Relaxed surfaces of AgGaS2 (I4/mcm)

Miller indices refer to the conventional cell with roughly a = 7.1 Å, c = 6.0 Å. A slab's termination, or an adsorbate's site, needn't be the most stable one. Unless it was free, the lattice is the bulk crystal's, which may come from another functional.

A (100) slab (6 Ag, 6 Ga and 12 S atoms), relaxed in r2SCAN with the first 8 atoms held:
24
Lattice="6.1101 0 0 0 7.2616 0 0 0 24.0853" pbc="T T F"
S 3.055 2.419 10.831
S 0 4.843 10.831
Ag 0 0 12.043
Ag 3.055 0 12.043
Ga 1.528 3.631 12.043
Ga 4.583 3.631 12.043
S 0 2.419 13.254
S 3.055 4.843 13.254
S 3.055 1.361 7.007
S 0 5.901 7.007
Ga 1.528 0 8.068
Ga 4.583 0 8.068
Ag 3.055 3.533 8.33
Ag 0 3.729 8.33
S 0 1.324 9.21
S 3.055 5.937 9.21
S 3.055 1.324 14.876
S 0 5.937 14.876
Ag 0 3.533 15.755
Ag 3.055 3.729 15.755
Ga 1.528 0 16.017
Ga 4.583 0 16.017
S 0 1.361 17.078
S 3.055 5.901 17.078
